Relaxed crystal structures

Ag3Zr2F14 (C2/m), relaxed in r2SCAN:
{"group": "C2/m", "cell": {"a": 9.336, "b": 6.74, "c": 9.158, "beta": 91.83}, "sites": [["Ag", "2a", 0, 0, 0], ["Ag", "4i", 0.1857, 0, 0.3966], ["Zr", "4i", 0.4101, 0, 0.7819], ["F", "2b", 0, 0.5, 0], ["F", "2c", 0, 0, 0.5], ["F", "4i", 0.2242, 0, 0.8728], ["F", "4i", 0.3847, 0, 0.2904], ["F", "8j", 0.0625, 0.2027, 0.1628], ["F", "8j", 0.1681, 0.3213, 0.3907]]}

AgRuF6 (P42/mcm), relaxed in r2SCAN:
{"group": "P4_2/mcm", "cell": {"a": 4.913, "c": 9.154}, "sites": [["Ag", "2b", 0, 0, 0.25], ["Ru", "2c", 0.5, 0.5, 0], ["F", "4i", 0.2298, 0.2298, 0], ["F", "8o", 0.3071, 0.3071, 0.3569]]}

Cs2Ag2F5 (P4/mmm), relaxed in r2SCAN:
{"group": "P4/mmm", "cell": {"a": 6.406, "c": 4.326}, "sites": [["Ag", "1a", 0, 0, 0], ["Ag", "1c", 0.5, 0.5, 0], ["Cs", "2e", 0, 0.5, 0.5], ["F", "4j", 0.2379, 0.2379, 0], ["F", "1d", 0.5, 0.5, 0.5]]}

Li4Ag2F11 (Amm2), relaxed in r2SCAN:
{"group": "Amm2", "cell": {"a": 9.015, "b": 6.632, "c": 6.842}, "sites": [["Ag", "2a", 0, 0, 0], ["Ag", "2b", 0.5, 0, 0.4826], ["Li", "4c", 0.1607, 0, 0.4984], ["Li", "4c", 0.3285, 0, 0.0214], ["F", "4d", 0, 0.3131, 0.0023], ["F", "4c", 0.1583, 0, 0.1906], ["F", "4c", 0.1622, 0, 0.8139], ["F", "8f", 0.3378, 0.1918, 0.4859], ["F", "2b", 0.5, 0, 0.1399]]}

AgSnF6 (P-1), relaxed in r2SCAN:
{"group": "P-1", "cell": {"a": 5.866, "b": 6.006, "c": 5.634, "alpha": 53.29, "beta": 53.46, "gamma": 51.39}, "sites": [["Ag", "1a", 0, 0, 0], ["Sn", "1h", 0.5, 0.5, 0.5], ["F", "2i", 0.7412, 0.1235, 0.4007], ["F", "2i", 0.4139, 0.7513, 0.097], ["F", "2i", 0.1264, 0.4369, 0.7158]]}

Li3Ag2F10 (Cmm2), relaxed in r2SCAN:
{"group": "Cmm2", "cell": {"a": 6.606, "b": 6.68, "c": 8.967}, "sites": [["Ag", "2a", 0, 0, 0], ["Ag", "2b", 0, 0.5, 0.513], ["Li", "2b", 0, 0.5, 0.1624], ["Li", "2b", 0, 0.5, 0.8483], ["Li", "2a", 0, 0, 0.318], ["F", "4d", 0.312, 0, 0.0074], ["F", "4e", 0, 0.1932, 0.1667], ["F", "4e", 0, 0.1945, 0.8447], ["F", "4d", 0.2946, 0, 0.3571], ["F", "4d", 0.3028, 0, 0.6649]]}

Li4Ag2F11 (P-1), relaxed in r2SCAN:
{"group": "P-1", "cell": {"a": 4.943, "b": 5.061, "c": 8.212, "alpha": 88.26, "beta": 91.52, "gamma": 100.25}, "sites": [["Ag", "2i", 0.1565, 0.8126, 0.2253], ["Li", "2i", 0.6957, 0.1423, 0.1345], ["Li", "2i", 0.9048, 0.7102, 0.5632], ["F", "1a", 0, 0, 0], ["F", "2i", 0.2437, 0.6465, 0.467], ["F", "2i", 0.8635, 0.9303, 0.3472], ["F", "2i", 0.4502, 0.757, 0.0838], ["F", "2i", 0.3707, 0.1586, 0.268], ["F", "2i", 0.949, 0.4577, 0.1947]]}

Li4Ag2F11 (Cm), relaxed in r2SCAN:
{"group": "Cm", "cell": {"a": 6.779, "b": 6.497, "c": 9.175, "beta": 88.42}, "sites": [["Ag", "2a", 0, 0, 0], ["Ag", "2a", 0.5369, 0, 0.5063], ["Li", "2a", 0.4877, 0, 0.1623], ["Li", "2a", 0.4958, 0, 0.8609], ["Li", "2a", 0.0447, 0, 0.3341], ["Li", "2a", 0.0836, 0, 0.6701], ["F", "2a", 0.3046, 0, 0.0012], ["F", "2a", 0.6932, 0, -0.0015], ["F", "4b", -0.011, 0.1938, 0.1596], ["F", "4b", 0.0125, 0.1933, 0.8351], ["F", "4b", 0.5399, 0.3001, 0.5144], ["F", "2a", 0.3127, 0, 0.317], ["F", "2a", 0.7172, 0, 0.3439], ["F", "2a", 0.3628, 0, 0.6776]]}
